Relaxed structures from a DFT study of these cases:
- Ge on Ga's site with added H near the interface of amorphous SiO2 on amorphous InGaZnO4 (model 2)
- Ge on Ga's site near the interface of amorphous SiO2 on amorphous InGaZnO4 (model 2)

They can include metastable forms and reference structures, such as a clean host or a free molecule. Learned potentials proposed many of the starting structures, and made any amorphous part.

A periodic cell (Ga19GeHIn20O150Si35Zn20, charge +2), relaxed in r2SCAN:
246
Lattice="11 0 0 0 11 0 0 0 26.7144" pbc="T T T"
In 10.998 9.018 0.036
In 8.404 5.77 0.07
Zn 9.024 1.149 0.213
O 6.992 1.442 0.175
O 3.539 9.036 0.156
O 7.258 3.938 0.547
Zn 10.744 3.499 0.593
O 6.722 6.888 0.745
Zn 5.873 0.136 0.915
O 6.783 9.457 0.905
O 9.735 10.531 0.976
Ga 2.552 10.495 1.079
Zn 2.679 7.548 1.226
O 9.752 7.792 1.284
Zn 2.376 2.546 1.674
O 3.962 6.223 1.702
O 4.225 0.051 1.789
O 9.582 2.401 1.826
O 1.448 9.162 1.811
O 1.039 4.082 2.002
O 1.608 0.843 2.122
O 9.094 5.321 2.103
In 8.501 9.211 2.227
Zn 10.741 6.518 2.287
Zn 10.571 0.698 2.408
In 7.916 3.439 2.575
In 5.735 6.645 2.579
O 3.48 3.277 3.023
O 1.48 6.81 2.973
In 2.836 5.221 3.174
O 6.629 2.018 3.388
O 7.477 7.644 3.445
Ga 4.566 10.259 3.452
O 8.975 10.783 3.543
Ga 1.623 8.575 3.621
O 6.777 5.07 3.662
O 3.534 8.748 3.704
In 0.066 3.573 3.752
Ga 8.515 5.998 3.82
O 6.367 10.195 3.761
Zn 4.835 2.381 4
Zn 1.935 0.772 4.13
O 0.235 1.637 4.321
Ga 7.41 0.65 4.37
O 9.176 4.047 4.422
O 4.44 6.238 4.427
O 3.836 0.623 4.48
O 10.059 6.747 4.471
O 0.932 9.996 4.62
Zn 10.137 0.112 5.138
O 1.56 4.609 5.108
Zn 6.885 8.688 5.078
Ga 5.751 5.149 5.324
Ga 3.718 7.711 5.428
O 8.625 1.296 5.649
O 4.631 3.622 5.619
O 1.798 7.774 5.571
O 5.008 9.035 5.946
Ga 2.816 3.619 6.134
In 0.283 6.295 6.094
O 6.661 6.757 6.122
O 8.255 9.525 6.172
O 6.141 0.943 6.275
In 9.075 3.196 6.4
In 4.252 0.099 6.503
O 2.517 1.801 6.501
O 7.08 4.25 6.452
Ga 1.106 9.459 6.464
O 0.006 10.954 6.938
O 3.983 6.708 7.044
Zn 6.159 2.68 7.183
O 9.579 5.259 7.154
Ga 7.785 5.807 7.246
Zn 7.826 0.323 7.265
O 2.685 9.895 7.317
Ga 0.918 1.444 7.445
O 10.915 2.977 7.445
Zn 5.557 7.822 7.435
O 10.875 8.311 7.478
Ga 9.059 8.793 7.605
O 2.911 4.126 7.908
O 8.052 2.231 8.103
O 1.073 6.09 8.199
Ga 2.962 5.967 8.335
O 8.246 7.276 8.382
O 4.41 0.647 8.639
Zn 10.995 4.491 8.644
Zn 3.311 2.399 8.723
O 8.368 10.049 8.828
O 5.583 3.033 9.015
O 6.672 5.442 9.108
O 5.432 8.684 9.087
O 1.647 1.439 9.168
Ga 0.691 7.849 9.234
In 3.558 9.713 9.207
H 6.374 6.344 9.307
O 2.6 7.75 9.576
Ga 8.508 2.643 9.805
O 4.106 5.726 9.854
Ga 8.836 6.224 9.854
O 0.53 9.612 10.037
Zn 9.823 10.549 10.05
Ge 5.286 4.407 10.073
O 9.333 4.41 10.097
O 9.883 1.495 10.217
O 10.393 7.115 10.296
In 7.037 8.982 10.345
In 5.222 1.288 10.485
Ga 0.595 2.008 10.529
O 3.915 3.102 10.729
O 0.937 3.844 10.797
O 7.285 2.123 11.121
O 3.52 10.678 11.092
Ga 3.647 7.121 11.179
O 7.866 7.107 11.153
O 6.082 10.596 11.364
O 8.722 9.744 11.569
Ga 2.598 3.993 11.651
O 5.918 4.709 11.699
In 1.567 10.171 11.755
O 5.275 7.852 11.887
Zn 10.508 4.69 11.954
O 0.931 1.159 12.104
O 2.919 5.729 12.263
In 9.655 7.98 12.309
O 2.686 8.326 12.296
In 7.59 0.379 12.52
Zn 6.945 3.366 12.702
In 6.679 6.421 12.775
In 4.371 9.644 12.832
O 10.755 6.316 12.872
Zn 1.439 7.081 13.224
O 0.301 9.089 13.306
O 2.558 3.4 13.373
O 6.113 1.855 13.482
O 8.063 4.758 13.482
O 10.311 3.497 13.607
O 9.022 0.79 13.827
O 8.148 7.586 13.825
O 2.428 10.526 13.808
In 0.9 2.11 13.924
O 5.631 10.497 14.204
In 3.413 5.045 14.299
O 5.258 6.179 14.38
Si 1.129 9.877 14.502
Si 9.143 4.138 14.577
Si 5.581 1.016 14.784
O 0.157 0.09 15.012
Si 9.508 0.028 15.141
O 2.138 6.501 15.088
O 4.11 1.523 15.239
O 8.901 9.552 15.273
O 8.251 3.061 15.394
Si 8.145 8.137 15.354
O 4.01 8.222 15.543
O 1.625 2.538 15.731
O 9.802 5.066 15.739
Si 5.277 7.213 15.678
O 6.575 8.13 15.769
O 1.43 8.92 15.753
O 6.575 1.201 16.057
Si 2.516 7.771 16.058
Si 3.139 2.412 16.166
O 3.868 3.975 16.161
O 9.167 0.835 16.482
Si 7.966 1.911 16.498
O 8.887 7.307 16.499
O 5.057 6.218 16.928
Si 9.369 5.885 17.085
Si 4.629 4.749 17.444
O 2.582 7.541 17.632
O 3.14 1.935 17.685
O 5.897 3.899 17.871
O 8.173 5.139 17.876
O 7.992 2.492 17.994
O 10.535 6.173 18.159
O 0.73 0.78 18.422
Si 7.386 3.886 18.524
O 3.604 4.846 18.654
Si 1.996 1.767 18.816
Si 2.575 7.929 19.212
O 1.382 3.19 19.266
O 9.851 9.776 19.265
O 2.987 9.464 19.477
Si 10.839 0.049 19.583
Si 10.841 6.552 19.72
O 1.117 7.535 19.756
O 2.874 1.087 19.994
O 3.637 7.044 20.027
O 7.376 3.908 20.128
Si 3.776 5.452 20.164
O 9.911 1.135 20.37
O 9.675 7.426 20.441
O 0.109 5.152 20.507
Si 9.273 8.989 20.613
O 0.948 10.503 20.645
Si 2.545 10.607 20.552
Si 1.239 3.994 20.667
O 5.239 5.222 20.727
O 2.635 4.738 21.043
O 7.681 9.047 20.971
Si 6.487 4.455 21.376
Si 9.378 0.588 21.811
O 0.963 2.869 21.794
O 9.805 9.975 21.848
O 7.756 0.538 21.912
O 3.175 10.489 22.006
Si 7.224 10.01 22.228
O 5.888 3.24 22.253
O 7.327 5.488 22.256
O 5.633 9.871 22.321
O 10.027 1.508 22.966
Si 4.395 10.612 23.031
Si 0.449 2.259 23.188
O 4.879 1.103 23.405
O 9.605 4.971 23.412
O 8.822 7.396 23.374
Si 8.251 5.877 23.519
Si 5.322 2.63 23.616
O 7.821 9.72 23.721
O 1.384 1.213 24.029
O 3.969 3.373 24.188
O 0.466 3.469 24.251
O 0.928 6.002 24.292
Si 8.866 8.665 24.377
O 3.895 9.919 24.397
Si 10.769 4.886 24.5
O 6.47 2.816 24.764
O 3.201 7.347 24.815
O 10.303 9.182 24.83
O 7.541 5.631 24.923
Si 2.048 6.363 25.399
Si 4.002 8.648 25.37
O 5.579 8.291 25.45
Si 1.213 1.254 25.649
Si 3.474 3.523 25.714
O 8.17 8.174 25.798
O 2.751 4.952 25.928
O 10.233 4.903 26.06
O 10.797 1.814 26.216
O 2.393 2.351 26.259
O 1.537 10.79 26.254
Si 6.375 2.903 26.38
Si 6.739 8.228 26.537
O 1.299 7.13 26.617
O 4.767 3.178 26.684

A periodic cell (Ga19GeHIn20O150Si35Zn20, charge +2), relaxed in r2SCAN:
246
Lattice="11 0 0 0 11 0 0 0 26.7144" pbc="T T T"
In 0.005 9.032 0.035
In 8.403 5.773 0.057
Zn 9.029 1.166 0.217
O 6.994 1.448 0.181
O 3.55 9.053 0.161
O 7.267 3.943 0.538
Zn 10.749 3.517 0.599
O 6.725 6.895 0.735
Zn 5.872 0.14 0.917
O 6.789 9.465 0.904
O 9.743 10.546 0.972
Ga 2.556 10.508 1.088
Zn 2.682 7.563 1.226
O 9.765 7.814 1.288
Zn 2.384 2.553 1.685
O 3.965 6.238 1.698
O 4.226 0.07 1.798
O 9.587 2.418 1.831
O 1.459 9.171 1.819
O 1.046 4.088 2.011
O 1.609 0.855 2.135
O 9.099 5.338 2.087
In 8.511 9.227 2.223
Zn 10.747 6.536 2.29
Zn 10.572 0.713 2.414
In 7.918 3.46 2.573
In 5.736 6.674 2.571
O 3.49 3.291 3.03
O 1.488 6.82 2.978
In 2.841 5.232 3.171
O 6.627 2.043 3.394
O 7.478 7.672 3.434
Ga 4.565 10.28 3.461
O 8.974 10.818 3.524
O 6.781 5.094 3.636
Ga 1.635 8.582 3.629
O 3.546 8.761 3.714
In 0.071 3.572 3.76
Ga 8.519 6.025 3.8
O 6.363 10.223 3.78
Zn 4.831 2.388 4.014
Zn 1.922 0.772 4.146
O 0.226 1.639 4.346
Ga 7.422 0.674 4.357
O 9.184 4.075 4.413
O 4.442 6.246 4.42
O 3.826 0.635 4.5
O 10.063 6.772 4.452
O 0.927 9.997 4.625
O 1.564 4.62 5.117
Zn 6.896 8.712 5.092
Zn 10.1 0.097 5.152
Ga 5.762 5.168 5.303
Ga 3.736 7.718 5.437
O 4.63 3.635 5.642
O 1.814 7.784 5.578
O 8.609 1.334 5.655
O 5.017 9.039 5.97
In 0.284 6.311 6.082
O 6.659 6.795 6.084
O 8.305 9.59 6.113
Ga 2.811 3.641 6.153
O 6.122 0.983 6.31
In 9.053 3.241 6.397
O 7.084 4.282 6.4
In 4.271 0.075 6.51
O 2.494 1.827 6.531
Ga 1.102 9.463 6.467
O 10.985 10.951 6.939
O 3.999 6.695 7.039
Zn 6.088 2.748 7.142
O 9.596 5.316 7.14
Ga 7.818 5.897 7.203
Zn 7.808 0.393 7.279
O 2.675 9.92 7.322
Ga 0.871 1.457 7.433
O 10.882 2.997 7.463
Zn 5.573 7.79 7.479
O 10.875 8.319 7.471
Ga 9.065 8.87 7.581
O 2.939 4.126 7.942
O 8.022 2.314 8.126
O 1.081 6.074 8.181
Ga 2.969 5.98 8.336
O 8.202 7.42 8.358
O 4.393 0.701 8.646
Zn 3.24 2.35 8.677
Zn 10.958 4.514 8.674
H 7.104 4.337 8.837
O 8.349 10.132 8.798
O 7.129 5.301 8.946
O 5.396 8.784 9.049
O 5.639 3.143 9.068
O 1.604 1.391 9.161
Ga 0.647 7.787 9.225
In 3.514 9.72 9.212
O 2.583 7.716 9.571
Ga 8.542 2.599 9.84
O 4.192 5.777 9.824
Ga 8.704 6.156 9.789
O 0.491 9.53 10.076
Zn 9.806 10.504 10.052
O 9.887 1.434 10.233
Ge 5.09 4.331 10.223
O 9.37 4.34 10.164
O 10.323 7.005 10.225
In 7.033 8.92 10.278
In 5.274 1.253 10.453
Ga 0.587 1.975 10.54
O 3.85 3.07 10.766
O 0.922 3.808 10.796
O 7.284 2.064 11.128
O 7.842 7.074 11.148
O 3.491 10.669 11.088
Ga 3.642 7.117 11.174
O 6.066 10.542 11.343
O 8.698 9.689 11.543
Ga 2.513 3.962 11.708
O 5.931 4.681 11.711
In 1.546 10.144 11.765
Zn 10.435 4.669 11.921
O 5.259 7.839 11.889
O 0.944 1.145 12.12
O 2.947 5.691 12.244
In 9.644 7.919 12.247
O 2.673 8.301 12.294
In 7.554 0.295 12.534
Zn 6.981 3.328 12.706
O 10.768 6.286 12.838
In 6.669 6.419 12.771
In 4.366 9.631 12.814
Zn 1.423 7.078 13.232
O 0.289 9.05 13.315
O 2.533 3.389 13.423
O 6.093 1.848 13.476
O 8.069 4.743 13.472
O 10.305 3.474 13.61
O 8.995 0.76 13.814
O 8.157 7.564 13.816
O 2.421 10.492 13.811
In 0.875 2.084 13.95
O 5.643 10.488 14.18
In 3.416 5.043 14.306
O 5.255 6.168 14.377
Si 1.119 9.85 14.502
Si 9.142 4.123 14.576
Si 5.576 1.005 14.777
O 0.142 0.07 14.996
Si 9.493 0.009 15.132
O 2.135 6.496 15.086
O 4.103 1.495 15.243
Si 8.148 8.114 15.343
O 8.889 9.536 15.279
O 8.237 3.054 15.39
O 4.009 8.211 15.544
O 9.805 5.048 15.739
Si 5.276 7.2 15.676
O 1.614 2.491 15.756
O 6.577 8.111 15.758
O 1.423 8.909 15.765
O 6.572 1.184 16.049
Si 2.515 7.763 16.061
Si 3.136 2.388 16.171
O 3.861 3.956 16.16
O 9.166 0.83 16.467
Si 7.959 1.899 16.491
O 8.887 7.287 16.493
O 5.053 6.2 16.921
Si 9.369 5.869 17.084
Si 4.624 4.732 17.441
O 2.586 7.528 17.633
O 3.154 1.927 17.696
O 5.894 3.884 17.868
O 8.172 5.122 17.872
O 7.987 2.475 17.989
O 10.532 6.161 18.161
O 0.737 0.773 18.424
Si 7.383 3.87 18.521
O 3.604 4.838 18.654
Si 2.001 1.761 18.82
Si 2.575 7.922 19.212
O 1.387 3.184 19.267
O 9.85 9.773 19.267
O 2.989 9.457 19.475
Si 10.844 0.043 19.584
Si 10.841 6.547 19.72
O 1.116 7.531 19.751
O 2.875 1.08 20.002
O 3.636 7.038 20.029
O 7.376 3.895 20.125
Si 3.78 5.446 20.163
O 9.92 1.133 20.372
O 9.675 7.423 20.441
O 0.116 5.149 20.509
Si 9.274 8.986 20.615
O 0.95 10.491 20.645
Si 2.547 10.598 20.553
Si 1.244 3.989 20.668
O 5.247 5.222 20.719
O 2.642 4.73 21.045
O 7.683 9.047 20.975
Si 6.494 4.456 21.371
Si 9.384 0.587 21.812
O 0.967 2.865 21.795
O 9.808 9.973 21.85
O 7.761 0.54 21.911
O 3.176 10.475 22.007
O 7.341 5.492 22.241
Si 7.228 10.013 22.23
O 5.892 3.249 22.257
O 5.638 9.877 22.326
O 10.033 1.507 22.969
Si 4.396 10.616 23.031
Si 0.454 2.261 23.191
O 4.871 1.113 23.392
O 9.616 4.982 23.406
O 8.827 7.404 23.369
Si 8.259 5.883 23.509
Si 5.321 2.635 23.616
O 7.826 9.726 23.723
O 1.388 1.218 24.036
O 3.972 3.38 24.192
O 0.472 3.475 24.248
O 0.939 6.01 24.291
Si 8.874 8.671 24.375
O 3.898 9.933 24.401
Si 10.778 4.894 24.497
O 6.47 2.811 24.765
O 3.209 7.358 24.82
O 10.311 9.188 24.827
O 7.543 5.635 24.909
Si 2.055 6.374 25.401
O 5.587 8.307 25.448
Si 4.009 8.662 25.374
Si 1.217 1.267 25.657
Si 3.479 3.533 25.718
O 8.178 8.178 25.796
O 2.756 4.962 25.932
O 10.239 4.913 26.055
O 10.802 1.83 26.221
O 2.398 2.361 26.266
O 1.54 10.803 26.265
Si 6.378 2.906 26.38
Si 6.747 8.239 26.534
O 1.304 7.142 26.617
O 4.772 3.187 26.688

A periodic cell (Ga19GeHIn20O150Si35Zn20), relaxed in r2SCAN:
246
Lattice="11 0 0 0 11 0 0 0 26.7144" pbc="T T T"
O 6.996 1.437 0.15
In 8.411 5.78 0.118
In 10.996 9.007 0.076
Zn 9.037 1.13 0.236
O 3.518 9.026 0.157
Zn 10.733 3.492 0.616
O 7.25 3.94 0.552
O 6.712 6.9 0.766
O 6.796 9.474 0.925
Zn 5.912 0.177 1.01
O 9.748 10.515 1.004
Ga 2.55 10.495 1.11
Zn 2.668 7.532 1.251
O 9.724 7.77 1.293
Zn 2.369 2.521 1.731
O 3.961 6.21 1.714
O 4.24 0.012 1.805
O 9.546 2.38 1.79
O 1.445 9.15 1.823
O 1.033 4.042 2.014
O 9.084 5.294 2.112
O 1.639 0.822 2.163
In 8.483 9.189 2.281
Zn 10.573 0.692 2.447
Zn 10.701 6.546 2.386
In 7.891 3.396 2.59
In 5.721 6.624 2.618
O 3.539 3.289 2.987
O 1.492 6.809 2.955
In 2.833 5.208 3.2
O 6.606 1.942 3.355
O 7.466 7.592 3.485
Ga 4.568 10.213 3.469
Ga 1.649 8.562 3.649
O 8.941 10.765 3.554
O 6.745 5.023 3.659
O 3.549 8.702 3.719
In 0.047 3.575 3.779
O 6.365 10.133 3.786
Ga 8.494 5.934 3.856
Zn 4.826 2.348 4.032
O 0.155 1.602 4.235
Zn 1.926 0.806 4.28
Ga 7.363 0.617 4.441
O 9.135 4.018 4.403
O 10.071 6.702 4.426
O 3.874 0.579 4.5
O 4.428 6.202 4.461
O 0.94 9.98 4.633
Zn 10.104 0.056 5.145
O 1.533 4.605 5.064
Zn 6.867 8.618 5.145
Ga 5.737 5.085 5.354
Ga 3.713 7.647 5.5
O 4.566 3.588 5.623
O 1.8 7.746 5.576
O 8.642 1.285 5.653
O 5.017 8.94 5.995
Ga 2.749 3.559 6.103
In 0.251 6.296 6.131
O 8.289 9.492 6.131
O 6.188 0.921 6.233
O 2.33 1.749 6.242
O 6.637 6.656 6.187
In 9.044 3.184 6.416
O 7.055 4.163 6.41
In 4.33 0.028 6.515
Ga 1.099 9.453 6.48
O 10.98 10.93 6.932
O 9.589 5.258 7.061
O 3.941 6.615 7.118
Zn 7.873 0.322 7.294
Zn 6.144 2.642 7.298
Ga 7.791 5.703 7.331
O 2.698 9.894 7.294
Ga 0.886 1.441 7.415
O 10.877 2.971 7.443
Zn 5.553 7.685 7.543
O 10.874 8.287 7.454
Ga 9.042 8.747 7.595
O 2.689 4.041 7.867
O 8.007 2.198 8.124
O 1.055 6.101 8.23
Ga 2.915 5.848 8.409
O 8.203 7.285 8.379
O 4.466 0.739 8.575
Zn 0.147 4.415 8.726
O 8.407 10.056 8.79
Zn 3.317 2.487 8.872
O 5.355 3.329 8.967
O 5.464 8.877 8.983
O 1.653 1.387 9.089
O 7.496 4.882 9.106
H 5.635 6.308 9.078
Ga 0.692 7.836 9.243
In 3.562 9.764 9.19
O 2.627 7.763 9.597
Ge 5.7 4.899 9.731
Ga 8.583 2.811 9.755
Ga 8.812 6.127 9.848
O 0.533 9.604 10.014
Zn 9.86 10.621 9.988
O 9.934 1.563 10.13
O 3.749 5.392 10.066
O 9.645 4.387 10.206
O 10.351 7.13 10.266
In 7.058 8.971 10.278
In 5.278 1.381 10.471
Ga 0.681 2.032 10.492
O 3.655 2.563 10.838
O 1.121 3.847 10.755
O 7.334 2.185 11.038
O 7.876 7.118 11.137
O 3.502 10.63 11.06
Ga 3.575 7.113 11.199
O 6.114 10.633 11.311
Ga 2.878 4.082 11.48
O 5.947 4.815 11.515
O 8.752 9.769 11.509
In 1.562 10.17 11.741
O 5.248 7.849 11.808
Zn 10.701 4.713 11.919
O 0.835 1.123 12.067
In 9.663 7.983 12.243
O 2.684 8.365 12.348
In 7.671 0.444 12.39
O 2.88 5.802 12.368
Zn 6.916 3.433 12.557
In 6.67 6.45 12.734
In 4.405 9.679 12.746
O 10.769 6.344 12.873
O 2.673 3.445 13.274
Zn 1.433 7.122 13.263
O 0.289 9.116 13.319
O 6.156 1.898 13.413
O 8.043 4.754 13.464
O 10.364 3.524 13.583
O 8.974 0.799 13.836
In 1.037 2.171 13.802
O 8.152 7.603 13.802
O 2.402 10.615 13.796
O 5.598 10.532 14.172
In 3.379 5.073 14.295
O 5.264 6.206 14.369
Si 9.169 4.15 14.519
Si 1.125 9.931 14.49
Si 5.604 1.061 14.702
O 0.145 0.124 15.023
Si 9.507 0.042 15.127
O 2.128 6.523 15.149
O 4.144 1.589 15.189
Si 8.152 8.152 15.325
O 8.926 9.554 15.282
O 8.311 3.085 15.394
O 4.022 8.248 15.555
O 1.659 2.609 15.656
O 9.811 5.098 15.696
Si 5.289 7.24 15.655
O 1.461 8.98 15.749
O 6.582 8.164 15.75
O 6.576 1.247 16
Si 3.164 2.453 16.114
Si 2.526 7.816 16.061
O 3.889 4.013 16.167
O 9.148 0.826 16.485
Si 7.973 1.927 16.46
O 8.863 7.312 16.494
O 5.087 6.255 16.928
Si 9.38 5.894 17.045
Si 4.646 4.79 17.432
O 3.13 1.941 17.63
O 2.596 7.594 17.644
O 5.905 3.941 17.89
O 8.217 5.131 17.879
O 7.97 2.49 17.975
O 10.549 6.197 18.13
O 0.737 0.788 18.408
Si 7.401 3.892 18.512
O 3.618 4.882 18.648
Si 2.008 1.779 18.775
O 1.394 3.196 19.248
Si 2.584 7.948 19.22
O 9.877 9.778 19.265
O 3 9.478 19.506
Si 10.851 0.064 19.573
Si 10.851 6.559 19.691
O 1.125 7.546 19.76
O 2.897 1.107 19.954
O 3.64 7.06 20.046
O 7.386 3.919 20.125
Si 3.787 5.466 20.161
O 9.909 1.141 20.356
O 9.684 7.428 20.428
O 0.12 5.156 20.478
Si 2.563 10.645 20.55
Si 9.29 8.991 20.608
O 0.964 10.549 20.649
Si 1.248 3.996 20.65
O 5.245 5.231 20.738
O 2.643 4.74 21.031
O 7.698 9.051 20.97
Si 6.494 4.452 21.375
Si 9.389 0.591 21.801
O 0.971 2.872 21.781
O 9.823 9.98 21.84
O 7.767 0.538 21.906
O 3.199 10.552 22.002
O 5.886 3.229 22.241
Si 7.239 10.01 22.231
O 7.324 5.472 22.282
O 5.646 9.872 22.321
O 10.039 1.515 22.95
Si 4.413 10.617 23.042
Si 0.463 2.263 23.184
O 4.919 1.096 23.434
O 9.613 4.981 23.416
O 8.807 7.4 23.381
Si 8.254 5.875 23.542
Si 5.336 2.635 23.623
O 7.842 9.729 23.719
O 1.389 1.213 24.026
O 3.974 3.366 24.183
O 0.476 3.477 24.234
O 0.936 6.002 24.291
Si 8.866 8.662 24.398
O 3.89 9.902 24.382
Si 10.774 4.888 24.511
O 6.489 2.845 24.756
O 3.215 7.34 24.808
O 10.308 9.16 24.851
O 7.561 5.636 24.953
Si 2.057 6.364 25.401
Si 3.999 8.647 25.383
O 5.581 8.31 25.469
Si 1.219 1.253 25.655
Si 3.475 3.514 25.715
O 8.155 8.186 25.806
O 2.762 4.949 25.916
O 10.235 4.896 26.062
O 10.798 1.814 26.198
O 2.395 2.35 26.248
O 1.547 10.794 26.264
Si 6.385 2.904 26.378
O 1.307 7.133 26.609
Si 6.735 8.243 26.568
O 4.774 3.166 26.668

A periodic cell (Ga19GeHIn20O150Si35Zn20, charge +2), relaxed in r2SCAN:
246
Lattice="11 0 0 0 11 0 0 0 26.7144" pbc="T T T"
In 0.018 9.015 0.024
In 8.428 5.775 0.063
Zn 9.048 1.15 0.232
O 7.014 1.444 0.196
O 3.556 9.028 0.163
O 7.275 3.942 0.541
Zn 10.768 3.503 0.583
O 6.736 6.885 0.74
Zn 5.89 0.133 0.924
O 6.803 9.456 0.9
O 9.766 10.529 0.978
Ga 2.571 10.489 1.097
Zn 2.684 7.532 1.213
O 9.762 7.785 1.264
Zn 2.409 2.522 1.688
O 3.969 6.206 1.687
O 4.247 0.046 1.803
O 9.607 2.412 1.84
O 1.457 9.152 1.799
O 1.069 4.062 1.99
O 9.109 5.32 2.093
O 1.653 0.828 2.167
In 8.52 9.2 2.215
Zn 10.743 6.534 2.301
Zn 10.621 0.686 2.41
In 7.913 3.44 2.563
In 5.737 6.639 2.568
O 3.501 3.26 3.045
O 1.498 6.808 2.952
In 2.837 5.202 3.154
O 6.632 2.018 3.396
O 7.481 7.641 3.437
Ga 4.58 10.262 3.467
O 8.982 10.782 3.518
O 6.778 5.065 3.645
Ga 1.642 8.575 3.603
In 0.045 3.555 3.713
O 3.552 8.746 3.706
Ga 8.517 5.996 3.81
O 6.379 10.192 3.79
Zn 4.84 2.361 4.054
Zn 1.967 0.828 4.23
Ga 7.443 0.645 4.337
O 0.21 1.624 4.298
O 9.173 4.073 4.408
O 4.447 6.227 4.412
O 10.062 6.772 4.437
O 3.884 0.594 4.547
O 0.925 9.999 4.588
Zn 10.121 0.099 5.122
O 1.534 4.621 5.073
Zn 6.917 8.673 5.086
Ga 5.752 5.133 5.31
Ga 3.724 7.69 5.414
O 1.805 7.771 5.54
O 8.626 1.321 5.63
O 4.606 3.628 5.641
In 0.282 6.276 6.048
O 5.035 8.991 5.964
Ga 2.786 3.633 6.111
O 6.667 6.747 6.116
O 8.298 9.564 6.132
O 2.389 1.826 6.331
O 6.162 0.958 6.368
In 9.014 3.239 6.378
O 7.048 4.247 6.441
Ga 1.093 9.451 6.4
In 4.357 10.995 6.56
O 0 10.956 6.928
O 3.972 6.673 7.028
O 9.553 5.3 7.132
Zn 7.874 0.373 7.266
Ga 0.859 1.516 7.325
Zn 6.134 2.703 7.258
Ga 7.763 5.825 7.293
O 2.671 9.882 7.262
O 10.842 3.004 7.441
Zn 5.538 7.737 7.438
O 10.92 8.334 7.47
Ga 9.113 8.826 7.554
O 2.815 4.14 7.893
O 8.037 2.274 8.124
O 1.038 6.07 8.13
Ga 2.959 5.974 8.362
O 8.249 7.401 8.368
O 4.316 0.757 8.639
Zn 10.934 4.524 8.62
Zn 3.362 2.582 8.833
O 8.487 10.12 8.794
O 5.594 8.787 9.01
O 1.62 1.373 9.083
O 5.47 3.153 9.07
O 7.131 5.332 9.084
Ga 0.71 7.744 9.197
In 2.691 10.468 9.214
O 2.569 7.545 9.597
H 4.899 8.501 9.614
Ga 8.593 2.676 9.798
O 4.296 5.746 9.769
Ga 8.758 6.216 9.83
Ge 5.699 4.685 9.889
O 0.752 9.656 9.988
Zn 9.967 10.573 10
O 9.458 4.414 10.139
O 9.96 1.506 10.182
O 10.332 7.193 10.254
In 7.262 9.003 10.255
In 5.225 1.272 10.524
Ga 0.672 1.988 10.557
O 3.659 2.63 10.812
O 1.023 3.787 10.835
O 7.347 2.119 11.089
O 3.47 10.614 11.135
Ga 3.589 7.039 11.171
O 7.887 7.144 11.191
O 6.162 10.546 11.299
O 8.884 9.765 11.529
O 5.986 4.705 11.629
Ga 2.7 3.855 11.698
O 5.235 7.803 11.794
Zn 10.562 4.641 11.925
In 1.55 10.076 11.951
O 0.903 1.083 12.129
O 3.003 5.615 12.241
In 9.655 7.928 12.329
In 7.664 0.386 12.444
O 2.673 8.239 12.354
Zn 6.96 3.346 12.67
O 10.78 6.273 12.839
In 6.657 6.421 12.761
In 4.422 9.562 12.76
Zn 1.421 7.046 13.301
O 6.117 1.808 13.412
O 0.288 9.007 13.429
O 2.537 3.382 13.455
O 8.039 4.744 13.491
O 10.293 3.467 13.599
O 9.024 0.753 13.837
O 8.13 7.574 13.834
In 0.878 2.085 13.942
O 2.405 10.453 13.919
O 5.589 10.459 14.168
In 3.408 5.037 14.32
O 5.238 6.199 14.367
Si 9.128 4.116 14.57
Si 1.108 9.828 14.63
Si 5.564 0.985 14.724
O 0.128 0.05 15.076
O 2.126 6.477 15.132
O 4.108 1.525 15.191
Si 9.48 10.997 15.165
O 8.878 9.523 15.3
O 8.238 3.039 15.391
Si 8.126 8.111 15.37
O 3.989 8.201 15.594
O 9.799 5.041 15.73
Si 5.262 7.199 15.691
O 1.602 2.459 15.762
O 6.558 8.117 15.785
O 1.4 8.876 15.883
O 6.556 1.172 16
Si 2.51 7.732 16.125
Si 3.133 2.374 16.152
O 3.844 3.949 16.174
O 9.129 0.81 16.495
Si 7.929 1.886 16.484
O 8.867 7.268 16.504
O 5.059 6.175 16.919
Si 9.362 5.848 17.084
Si 4.609 4.72 17.455
O 3.161 1.886 17.672
O 2.607 7.465 17.689
O 5.874 3.873 17.895
O 8.168 5.093 17.866
O 7.942 2.45 17.986
O 10.527 6.141 18.158
O 0.743 0.733 18.418
Si 7.37 3.852 18.526
O 3.59 4.839 18.668
Si 2.011 1.723 18.801
O 1.396 3.146 19.253
Si 2.574 7.884 19.261
O 9.863 9.734 19.267
O 2.991 9.42 19.504
Si 10.848 0.011 19.582
Si 10.834 6.512 19.723
O 1.104 7.502 19.776
O 2.889 1.048 19.983
O 7.388 3.884 20.13
O 3.622 7.006 20.099
Si 3.773 5.411 20.19
O 9.916 1.099 20.363
O 9.663 7.384 20.442
O 0.114 5.106 20.495
Si 9.273 8.951 20.613
Si 2.551 10.58 20.562
Si 1.241 3.943 20.658
O 5.243 5.178 20.731
O 0.954 10.479 20.654
O 7.681 9.018 20.968
O 2.636 4.677 21.057
Si 6.503 4.432 21.379
Si 9.382 0.554 21.805
O 0.957 2.816 21.78
O 9.806 9.94 21.846
O 7.759 0.511 21.899
O 3.176 10.48 22.019
Si 7.224 9.987 22.221
O 5.918 3.215 22.262
O 7.336 5.478 22.251
O 5.633 9.852 22.318
O 10.03 1.469 22.965
Si 4.402 10.598 23.037
Si 0.45 2.226 23.185
O 4.895 1.087 23.409
O 9.62 4.966 23.396
O 8.835 7.388 23.367
Si 8.265 5.868 23.511
Si 5.342 2.611 23.623
O 7.822 9.706 23.715
O 1.391 1.193 24.035
O 0.468 3.449 24.233
O 3.991 3.36 24.191
O 0.951 5.982 24.274
Si 8.876 8.658 24.369
O 3.902 9.913 24.405
Si 10.784 4.872 24.484
O 6.489 2.794 24.772
O 3.219 7.338 24.813
O 10.311 9.181 24.821
O 7.56 5.621 24.918
Si 2.063 6.353 25.387
O 5.593 8.289 25.448
Si 4.015 8.641 25.375
Si 1.231 1.248 25.656
Si 3.492 3.515 25.715
O 8.183 8.166 25.791
O 2.765 4.942 25.921
O 10.25 4.896 26.044
O 10.817 1.812 26.224
O 2.413 2.342 26.26
O 1.556 10.789 26.271
Si 6.392 2.897 26.386
Si 6.754 8.225 26.534
O 1.308 7.124 26.598
O 4.784 3.173 26.689
